Relaxed surfaces of BaRuO3 (P3)

Miller indices refer to the conventional cell with roughly a = 10.0 Å, c = 5.1 Å. A slab's termination, or an adsorbate's site, needn't be the most stable one. Unless it was free, the lattice is the bulk crystal's, which may come from another functional.

A (11-20) slab (36 Ba, 108 O and 36 Ru atoms), relaxed in r2SCAN with the first 60 atoms held:
180
Lattice="10.2522 0 0 0 17.2536 0 0 0 29.1022" pbc="T T F"
Ba 0.053 5.76 12.881
Ba 5.179 5.76 12.881
Ba 0.053 11.509 12.907
Ba 5.179 11.509 12.907
Ba 0.053 17.238 12.892
Ba 5.179 17.238 12.892
O 4.675 2.89 12.958
O 9.801 2.89 12.958
O 0.457 8.618 12.957
O 5.583 8.618 12.957
O 0.452 14.371 13.087
O 5.578 14.371 13.087
O 2.113 1.608 13.807
O 7.24 1.608 13.807
O 2.113 4.156 13.829
O 7.24 4.156 13.829
O 3.019 7.344 13.833
O 8.145 7.344 13.833
O 3.019 9.892 13.803
O 8.145 9.892 13.803
O 3.016 12.992 13.751
O 8.143 12.992 13.751
O 3.016 15.766 13.755
O 8.143 15.766 13.755
Ru 0.777 2.876 14.554
Ru 3.476 2.876 14.554
Ru 5.903 2.876 14.554
Ru 8.602 2.876 14.554
Ru 1.658 8.627 14.554
Ru 4.355 8.627 14.554
Ru 6.784 8.627 14.554
Ru 9.481 8.627 14.554
Ru 1.79 14.378 14.554
Ru 4.217 14.378 14.554
Ru 6.916 14.378 14.554
Ru 9.343 14.378 14.554
O 4.675 1.486 15.339
O 9.801 1.486 15.339
O 0.457 10.014 15.344
O 5.583 10.014 15.344
O 0.452 13.111 15.293
O 5.578 13.111 15.293
O 0.452 15.652 15.281
O 5.578 15.652 15.281
O 4.675 4.25 15.364
O 9.801 4.25 15.364
O 0.457 7.249 15.36
O 5.583 7.249 15.36
O 2.113 2.863 16.025
O 7.24 2.863 16.025
O 3.019 8.644 16.024
O 8.145 8.644 16.024
Ba 2.597 5.76 16.213
Ba 7.723 5.76 16.213
Ba 2.597 11.497 16.207
Ba 7.723 11.497 16.207
O 3.016 14.375 16.155
O 8.143 14.375 16.155
Ba 2.597 17.25 16.222
Ba 7.723 17.25 16.222
O 4.747 11.522 7.99
O 9.874 11.522 7.99
O 0.422 17.232 7.972
O 5.548 17.232 7.972
O 0.424 5.754 8.085
O 5.55 5.754 8.085
Ba 0.084 2.869 8.177
Ba 5.21 2.869 8.177
Ba 0.081 8.634 8.161
Ba 5.207 8.634 8.161
Ba 0.026 14.372 8.167
Ba 5.153 14.372 8.167
O 3.015 1.273 8.841
O 8.141 1.273 8.841
O 3.021 4.307 8.823
O 8.147 4.307 8.823
O 3.02 7.208 8.819
O 8.146 7.208 8.819
O 2.149 10.223 8.864
O 7.275 10.223 8.864
O 2.152 12.82 8.885
O 7.278 12.82 8.885
O 3.019 15.932 8.865
O 8.145 15.932 8.865
Ru 1.804 5.758 9.512
Ru 4.215 5.758 9.541
Ru 6.931 5.758 9.512
Ru 9.341 5.758 9.541
Ru 1.667 17.241 9.533
Ru 6.793 17.241 9.533
Ru 0.815 11.512 9.584
Ru 3.501 11.509 9.551
Ru 5.942 11.512 9.584
Ru 8.627 11.509 9.551
Ru 4.35 17.241 9.564
Ru 9.476 17.241 9.564
O 0.468 1.39 10.341
O 5.594 1.39 10.341
O 0.47 4.482 10.275
O 5.596 4.482 10.275
O 0.47 7.039 10.267
O 5.596 7.039 10.266
O 4.695 10.103 10.345
O 9.821 10.103 10.345
O 4.691 12.901 10.373
O 9.817 12.901 10.373
O 0.474 15.851 10.355
O 5.6 15.851 10.355
O 3.016 0.003 11.043
O 8.142 0.003 11.043
O 3.014 5.754 11.142
O 8.14 5.754 11.142
O 2.147 11.499 11.061
O 7.273 11.499 11.062
Ba 2.585 2.867 11.254
Ba 7.711 2.867 11.254
Ba 2.615 8.628 11.271
Ba 7.741 8.628 11.271
Ba 2.605 14.387 11.269
Ba 7.731 14.387 11.269
Ba 0.053 8.604 17.839
Ba 5.179 8.604 17.839
Ba 0.065 14.387 17.836
Ba 5.191 14.387 17.836
Ba 0.048 2.888 17.855
Ba 5.174 2.888 17.855
O 4.71 11.506 17.949
O 9.836 11.506 17.949
O 0.451 17.247 17.967
O 5.577 17.247 17.967
O 0.435 5.75 18.062
O 5.561 5.75 18.062
O 3.013 4.353 18.746
O 8.139 4.353 18.746
O 3.03 1.277 18.815
O 8.156 1.277 18.815
O 3.015 7.16 18.758
O 8.141 7.16 18.758
O 2.127 10.214 18.804
O 7.253 10.214 18.804
O 2.131 12.782 18.824
O 7.257 12.782 18.824
O 3.028 15.965 18.844
O 8.154 15.965 18.844
Ru 1.772 5.752 19.537
Ru 6.898 5.752 19.537
Ru 3.512 11.489 19.543
Ru 8.638 11.489 19.543
Ru 1.65 0.005 19.564
Ru 4.364 0.002 19.59
Ru 6.776 0.005 19.564
Ru 9.49 0.002 19.59
Ru 4.213 5.756 19.566
Ru 9.339 5.756 19.566
Ru 0.797 11.493 19.573
Ru 5.923 11.493 19.573
O 0.434 4.464 20.25
O 5.56 4.464 20.25
O 0.445 7.048 20.244
O 5.571 7.048 20.244
O 0.453 1.456 20.277
O 5.579 1.456 20.277
O 4.709 10.038 20.257
O 9.835 10.038 20.257
O 4.706 12.928 20.271
O 9.832 12.928 20.271
O 0.458 15.822 20.294
O 5.584 15.822 20.294
Ba 2.667 2.883 20.926
Ba 7.793 2.883 20.926
Ba 2.536 8.629 20.941
Ba 7.662 8.629 20.941
Ba 2.595 14.373 20.946
Ba 7.721 14.373 20.946
O 2.987 0.018 21.018
O 8.113 0.018 21.018
O 2.179 11.481 21.001
O 7.305 11.481 21.001
O 2.977 5.754 21.13
O 8.103 5.754 21.13
